Relaxed structures from a DFT study of CCHCHCCHCO adsorbed on Rh(211)

They can include metastable forms and reference structures, such as a clean host or a free molecule. Learned potentials proposed many of the starting structures, and made any amorphous part.

A slab (C6H3ORh72), relaxed in rev-vdW-DF2 with the first 36 atoms held:
82
Lattice="10.4379 0 0 -2.0876 10.227 0 0 0 25" pbc="T T F"
Rh 9.394 0.852 6
Rh 7.307 2.557 6
Rh 5.219 4.261 6
Rh 3.131 5.966 6
Rh 1.044 7.67 6
Rh -1.044 9.375 6
Rh 3.479 0 6.778
Rh 1.392 1.704 6.778
Rh -0.696 3.409 6.778
Rh 7.654 5.114 6.778
Rh 5.567 6.818 6.778
Rh 3.479 8.523 6.778
Rh 5.915 0.852 7.556
Rh 3.827 2.557 7.556
Rh 1.74 4.261 7.556
Rh -0.348 5.966 7.556
Rh 8.002 7.67 7.556
Rh 5.915 9.375 7.556
Rh 0 0 8.334
Rh 8.35 1.704 8.334
Rh 6.263 3.409 8.334
Rh 4.175 5.114 8.334
Rh 2.088 6.818 8.334
Rh 0 8.523 8.334
Rh 2.436 0.852 9.112
Rh 0.348 2.557 9.112
Rh 8.698 4.261 9.112
Rh 6.611 5.966 9.112
Rh 4.523 7.67 9.112
Rh 2.436 9.375 9.112
Rh 6.959 0 9.89
Rh 4.871 1.704 9.89
Rh 2.783 3.409 9.89
Rh 0.696 5.114 9.89
Rh -1.392 6.818 9.89
Rh 6.959 8.523 9.89
Rh 9.403 0.832 10.626
Rh 7.292 2.555 10.636
Rh 5.208 4.256 10.648
Rh 3.132 5.963 10.643
Rh -1.044 9.361 10.649
Rh 1.04 7.665 10.656
Rh 1.364 1.689 11.417
Rh 9.735 3.4 11.389
Rh 7.643 5.082 11.435
Rh 5.555 6.799 11.432
Rh 3.461 8.504 11.409
Rh 1.374 10.208 11.41
Rh 5.903 0.844 12.189
Rh 3.806 2.552 12.171
Rh 1.723 4.278 12.173
Rh -0.355 5.961 12.182
Rh 7.994 7.64 12.191
Rh 5.916 9.371 12.186
Rh 8.348 1.669 12.909
Rh 4.145 5.119 13.008
Rh 2.091 6.826 13.035
Rh -0.003 8.502 13.048
Rh -2.068 10.179 13.008
Rh 6.256 3.384 13.068
Rh 2.413 0.827 13.715
Rh 4.509 7.713 13.718
Rh 2.432 9.376 13.725
Rh 0.348 2.505 13.811
Rh 6.528 5.902 13.839
Rh 8.694 4.274 13.879
Rh 2.719 3.375 14.411
Rh 0.748 5.11 14.434
Rh 6.918 8.515 14.421
Rh 7.02 0.076 14.511
Rh 4.788 1.753 14.468
Rh -1.387 6.844 14.47
C 8.986 2.421 14.64
C 6.167 3.127 15.087
C 7.657 5.039 15.497
C 8.202 1.645 15.58
C 6.299 4.52 15.577
C 6.817 2.003 15.795
O 8.241 5.891 16.245
H 5.607 4.931 16.325
H 8.724 1.083 16.365
H 6.424 1.8 16.801

A slab (C6H3ORh72), relaxed in rev-vdW-DF2 with the first 36 atoms held:
82
Lattice="10.4379 0 0 -2.0876 10.227 0 0 0 25" pbc="T T F"
Rh 9.394 0.852 6
Rh 7.307 2.557 6
Rh 5.219 4.261 6
Rh 3.131 5.966 6
Rh 1.044 7.67 6
Rh -1.044 9.375 6
Rh 3.479 0 6.778
Rh 1.392 1.704 6.778
Rh -0.696 3.409 6.778
Rh 7.654 5.114 6.778
Rh 5.567 6.818 6.778
Rh 3.479 8.523 6.778
Rh 5.915 0.852 7.556
Rh 3.827 2.557 7.556
Rh 1.74 4.261 7.556
Rh -0.348 5.966 7.556
Rh 8.002 7.67 7.556
Rh 5.915 9.375 7.556
Rh 0 0 8.334
Rh 8.35 1.704 8.334
Rh 6.263 3.409 8.334
Rh 4.175 5.114 8.334
Rh 2.088 6.818 8.334
Rh 0 8.523 8.334
Rh 2.436 0.852 9.112
Rh 0.348 2.557 9.112
Rh 8.698 4.261 9.112
Rh 6.611 5.966 9.112
Rh 4.523 7.67 9.112
Rh 2.436 9.375 9.112
Rh 6.959 0 9.89
Rh 4.871 1.704 9.89
Rh 2.783 3.409 9.89
Rh 0.696 5.114 9.89
Rh -1.392 6.818 9.89
Rh 6.959 8.523 9.89
Rh 9.393 0.852 10.64
Rh 7.309 2.55 10.642
Rh 5.214 4.242 10.643
Rh 3.128 5.951 10.621
Rh 1.023 7.684 10.621
Rh -1.055 9.372 10.641
Rh 1.373 1.682 11.416
Rh 9.721 3.398 11.429
Rh 7.634 5.097 11.41
Rh 5.535 6.792 11.421
Rh 3.472 8.516 11.391
Rh 1.382 10.197 11.428
Rh 5.926 0.849 12.181
Rh 3.831 2.538 12.182
Rh 1.741 4.25 12.184
Rh -0.368 5.939 12.2
Rh 7.968 7.643 12.19
Rh 5.911 9.383 12.165
Rh 2.039 6.797 12.889
Rh 8.362 1.689 13.011
Rh 4.171 5.122 13.035
Rh -0.05 8.527 13
Rh 8.346 10.218 13.028
Rh 6.27 3.379 13.072
Rh 2.413 0.841 13.72
Rh 0.356 2.551 13.723
Rh 8.764 4.237 13.792
Rh 6.576 5.974 13.845
Rh 4.515 7.678 13.792
Rh 2.376 9.34 13.843
Rh 6.955 0.009 14.428
Rh 4.826 1.607 14.431
Rh 9.042 6.828 14.426
Rh 6.925 8.517 14.422
Rh 2.828 3.374 14.472
Rh 0.773 5.188 14.496
C 2.703 7.519 14.614
C 6.514 4.069 14.974
C 4.118 4.904 15.071
O 7.631 3.804 15.552
C 5.472 4.868 15.58
C 2.191 6.535 15.567
C 2.96 5.333 15.834
H 1.547 6.904 16.378
H 5.69 5.293 16.57
H 2.875 4.932 16.853

A slab (C6H3ORh72), relaxed in rev-vdW-DF2 with the first 36 atoms held:
82
Lattice="10.4379 0 0 -2.0876 10.227 0 0 0 25" pbc="T T F"
Rh 9.394 0.852 6
Rh 7.307 2.557 6
Rh 5.219 4.261 6
Rh 3.131 5.966 6
Rh 1.044 7.67 6
Rh -1.044 9.375 6
Rh 3.479 0 6.778
Rh 1.392 1.704 6.778
Rh -0.696 3.409 6.778
Rh 7.654 5.114 6.778
Rh 5.567 6.818 6.778
Rh 3.479 8.523 6.778
Rh 5.915 0.852 7.556
Rh 3.827 2.557 7.556
Rh 1.74 4.261 7.556
Rh -0.348 5.966 7.556
Rh 8.002 7.67 7.556
Rh 5.915 9.375 7.556
Rh 0 0 8.334
Rh 8.35 1.704 8.334
Rh 6.263 3.409 8.334
Rh 4.175 5.114 8.334
Rh 2.088 6.818 8.334
Rh 0 8.523 8.334
Rh 2.436 0.852 9.112
Rh 0.348 2.557 9.112
Rh 8.698 4.261 9.112
Rh 6.611 5.966 9.112
Rh 4.523 7.67 9.112
Rh 2.436 9.375 9.112
Rh 6.959 0 9.89
Rh 4.871 1.704 9.89
Rh 2.783 3.409 9.89
Rh 0.696 5.114 9.89
Rh -1.392 6.818 9.89
Rh 6.959 8.523 9.89
Rh 9.376 0.855 10.636
Rh 5.208 4.259 10.644
Rh 1.048 7.657 10.648
Rh -1.032 9.352 10.623
Rh 7.29 2.551 10.652
Rh 3.126 5.961 10.658
Rh 1.387 1.687 11.394
Rh 9.73 3.383 11.406
Rh 7.627 5.098 11.398
Rh 5.551 6.802 11.398
Rh 3.47 8.514 11.408
Rh 1.372 10.207 11.436
Rh 5.93 0.852 12.206
Rh 3.814 2.548 12.179
Rh 1.71 4.227 12.196
Rh -0.328 5.955 12.176
Rh 8.032 7.638 12.201
Rh 5.914 9.377 12.185
Rh 8.355 10.158 12.886
Rh 6.215 3.418 13.022
Rh 4.16 5.121 13.048
Rh 2.095 6.815 13.037
Rh 0.029 8.466 13.008
Rh 8.318 1.754 13.063
Rh 8.613 4.305 13.7
Rh 6.574 5.996 13.694
Rh 4.52 7.691 13.716
Rh 2.457 9.365 13.73
Rh 2.434 0.756 13.865
Rh 0.317 2.441 13.903
Rh 4.828 1.66 14.43
Rh 2.791 3.373 14.434
Rh 6.988 8.562 14.438
Rh 7.065 0.042 14.513
Rh 0.682 4.975 14.497
Rh 9.015 6.839 14.479
C 0.612 0.591 14.659
C 9.09 2.154 15.07
C 7.957 10.188 15.536
C 9.469 4.599 15.632
C 8.857 0.838 15.695
C 8.654 3.4 15.677
H 7.766 3.419 16.328
O 9.221 5.694 16.266
H 8.3 9.605 16.405
H 8.37 0.832 16.684

A slab (C6H3ORh72), relaxed in rev-vdW-DF2 with the first 36 atoms held:
82
Lattice="10.4379 0 0 -2.0876 10.227 0 0 0 25" pbc="T T F"
Rh 9.394 0.852 6
Rh 7.307 2.557 6
Rh 5.219 4.261 6
Rh 3.131 5.966 6
Rh 1.044 7.67 6
Rh -1.044 9.375 6
Rh 3.479 0 6.778
Rh 1.392 1.704 6.778
Rh -0.696 3.409 6.778
Rh 7.654 5.114 6.778
Rh 5.567 6.818 6.778
Rh 3.479 8.523 6.778
Rh 5.915 0.852 7.556
Rh 3.827 2.557 7.556
Rh 1.74 4.261 7.556
Rh -0.348 5.966 7.556
Rh 8.002 7.67 7.556
Rh 5.915 9.375 7.556
Rh 0 0 8.334
Rh 8.35 1.704 8.334
Rh 6.263 3.409 8.334
Rh 4.175 5.114 8.334
Rh 2.088 6.818 8.334
Rh 0 8.523 8.334
Rh 2.436 0.852 9.112
Rh 0.348 2.557 9.112
Rh 8.698 4.261 9.112
Rh 6.611 5.966 9.112
Rh 4.523 7.67 9.112
Rh 2.436 9.375 9.112
Rh 6.959 0 9.89
Rh 4.871 1.704 9.89
Rh 2.783 3.409 9.89
Rh 0.696 5.114 9.89
Rh -1.392 6.818 9.89
Rh 6.959 8.523 9.89
Rh 9.382 0.844 10.648
Rh 5.208 4.25 10.641
Rh 3.132 5.968 10.626
Rh 1.031 7.653 10.643
Rh -1.034 9.354 10.617
Rh 7.3 2.532 10.659
Rh 1.376 1.686 11.399
Rh 9.716 3.37 11.434
Rh 7.635 5.083 11.4
Rh 5.56 6.791 11.414
Rh 3.463 8.506 11.405
Rh 1.374 10.205 11.401
Rh 5.919 0.869 12.192
Rh 3.821 2.561 12.178
Rh 1.737 4.263 12.162
Rh -0.352 5.964 12.173
Rh 7.97 7.662 12.198
Rh 5.891 9.372 12.185
Rh 4.136 5.112 12.979
Rh 2.067 6.814 13.009
Rh -0.018 8.537 13.008
Rh -2.078 10.194 12.968
Rh 6.254 3.454 13.074
Rh 8.322 1.728 13.406
Rh 2.475 0.84 13.716
Rh 8.722 4.334 13.73
Rh 4.481 7.605 13.688
Rh 2.382 9.336 13.696
Rh 0.383 2.54 13.841
Rh 6.58 6.01 13.785
Rh 2.757 3.378 14.417
Rh 0.681 5.082 14.412
Rh -1.39 6.827 14.418
C 9.856 0.958 14.537
Rh 4.843 1.683 14.471
Rh 6.941 8.564 14.471
Rh 4.703 10.036 14.497
C 6.316 3.729 15.044
C 7.473 1.591 15.289
O 6.149 4.867 15.559
C 9.421 0.183 15.686
C 6.426 2.476 15.76
C 8.099 0.59 16.111
H 8.069 10.039 16.41
H 6.18 2.479 16.834
H 7.732 0.362 17.119

A slab (C6H3ORh72), relaxed in rev-vdW-DF2 with the first 36 atoms held:
82
Lattice="10.4379 0 0 -2.0876 10.227 0 0 0 25" pbc="T T F"
Rh 9.394 0.852 6
Rh 7.307 2.557 6
Rh 5.219 4.261 6
Rh 3.131 5.966 6
Rh 1.044 7.67 6
Rh -1.044 9.375 6
Rh 3.479 0 6.778
Rh 1.392 1.704 6.778
Rh -0.696 3.409 6.778
Rh 7.654 5.114 6.778
Rh 5.567 6.818 6.778
Rh 3.479 8.523 6.778
Rh 5.915 0.852 7.556
Rh 3.827 2.557 7.556
Rh 1.74 4.261 7.556
Rh -0.348 5.966 7.556
Rh 8.002 7.67 7.556
Rh 5.915 9.375 7.556
Rh 0 0 8.334
Rh 8.35 1.704 8.334
Rh 6.263 3.409 8.334
Rh 4.175 5.114 8.334
Rh 2.088 6.818 8.334
Rh 0 8.523 8.334
Rh 2.436 0.852 9.112
Rh 0.348 2.557 9.112
Rh 8.698 4.261 9.112
Rh 6.611 5.966 9.112
Rh 4.523 7.67 9.112
Rh 2.436 9.375 9.112
Rh 6.959 0 9.89
Rh 4.871 1.704 9.89
Rh 2.783 3.409 9.89
Rh 0.696 5.114 9.89
Rh -1.392 6.818 9.89
Rh 6.959 8.523 9.89
Rh 9.379 0.848 10.622
Rh 7.291 2.546 10.63
Rh 5.212 4.259 10.639
Rh 3.121 5.965 10.641
Rh 1.042 7.659 10.644
Rh -1.034 9.35 10.628
Rh 1.388 1.698 11.395
Rh 9.721 3.377 11.434
Rh 7.638 5.083 11.433
Rh 5.55 6.796 11.406
Rh 3.46 8.505 11.416
Rh 1.362 10.211 11.433
Rh 5.894 0.846 12.174
Rh 3.813 2.562 12.187
Rh 1.747 4.255 12.174
Rh -0.368 5.925 12.188
Rh 8.001 7.66 12.186
Rh 5.91 9.371 12.18
Rh 8.337 10.184 12.896
Rh 8.357 1.716 13.018
Rh 6.224 3.435 13.03
Rh 4.167 5.128 13.009
Rh 2.083 6.811 13.038
Rh 0.018 8.476 13.014
Rh 6.602 6.024 13.725
Rh 4.53 7.663 13.719
Rh 2.434 9.37 13.722
Rh 2.398 0.801 13.841
Rh 0.347 2.569 13.803
Rh 8.625 4.211 13.889
Rh 4.877 1.677 14.429
Rh 2.795 3.454 14.446
Rh 0.661 5.08 14.421
Rh 9.029 6.781 14.423
Rh 6.942 0.01 14.468
Rh 7.012 8.597 14.487
C 0.55 0.759 14.621
C 8.137 1.627 15.033
C 6.186 3.185 15.187
C 7.636 2.93 15.462
C 10.109 0.068 15.565
C 8.793 0.623 15.833
O 5.433 3.835 15.929
H 7.989 3.334 16.425
H -1.94 9.737 16.383
H 8.414 0.489 16.855

A slab (C6H3ORh72), relaxed in rev-vdW-DF2 with the first 36 atoms held:
82
Lattice="10.4379 0 0 -2.0876 10.227 0 0 0 25" pbc="T T F"
Rh 9.394 0.852 6
Rh 7.307 2.557 6
Rh 5.219 4.261 6
Rh 3.131 5.966 6
Rh 1.044 7.67 6
Rh -1.044 9.375 6
Rh 3.479 0 6.778
Rh 1.392 1.704 6.778
Rh -0.696 3.409 6.778
Rh 7.654 5.114 6.778
Rh 5.567 6.818 6.778
Rh 3.479 8.523 6.778
Rh 5.915 0.852 7.556
Rh 3.827 2.557 7.556
Rh 1.74 4.261 7.556
Rh -0.348 5.966 7.556
Rh 8.002 7.67 7.556
Rh 5.915 9.375 7.556
Rh 0 0 8.334
Rh 8.35 1.704 8.334
Rh 6.263 3.409 8.334
Rh 4.175 5.114 8.334
Rh 2.088 6.818 8.334
Rh 0 8.523 8.334
Rh 2.436 0.852 9.112
Rh 0.348 2.557 9.112
Rh 8.698 4.261 9.112
Rh 6.611 5.966 9.112
Rh 4.523 7.67 9.112
Rh 2.436 9.375 9.112
Rh 6.959 0 9.89
Rh 4.871 1.704 9.89
Rh 2.783 3.409 9.89
Rh 0.696 5.114 9.89
Rh -1.392 6.818 9.89
Rh 6.959 8.523 9.89
Rh 9.381 0.845 10.621
Rh 7.289 2.548 10.643
Rh 5.212 4.262 10.642
Rh 3.131 5.964 10.64
Rh 1.044 7.659 10.641
Rh -1.026 9.357 10.622
Rh 1.387 1.696 11.391
Rh 9.724 3.372 11.421
Rh 7.643 5.089 11.41
Rh 5.561 6.794 11.429
Rh 3.462 8.499 11.416
Rh 1.364 10.211 11.427
Rh 5.896 0.852 12.181
Rh 3.822 2.566 12.181
Rh 1.75 4.258 12.165
Rh -0.367 5.926 12.19
Rh 7.98 7.645 12.201
Rh 5.905 9.373 12.184
Rh 8.341 10.175 12.891
Rh 8.36 1.7 13.035
Rh 4.159 5.121 13.011
Rh 2.08 6.811 13.028
Rh 0.015 8.474 13
Rh 6.234 3.41 13.074
Rh 4.516 7.676 13.723
Rh 2.427 9.35 13.719
Rh 2.414 0.787 13.842
Rh 0.358 2.551 13.791
Rh 8.715 4.227 13.843
Rh 6.574 6.024 13.794
Rh 4.785 1.64 14.431
Rh 2.795 3.407 14.428
Rh 0.698 5.079 14.422
Rh -1.381 6.815 14.425
Rh 6.912 0.033 14.468
Rh 7.017 8.614 14.498
C 0.567 0.745 14.616
C 6.867 3.782 14.976
C 8.155 1.595 15.071
C 10.147 0.043 15.569
C 7.857 2.916 15.58
O 6.388 4.824 15.555
C 8.811 0.546 15.832
H -1.887 9.717 16.381
H 8.236 3.215 16.568
H 8.434 0.379 16.85
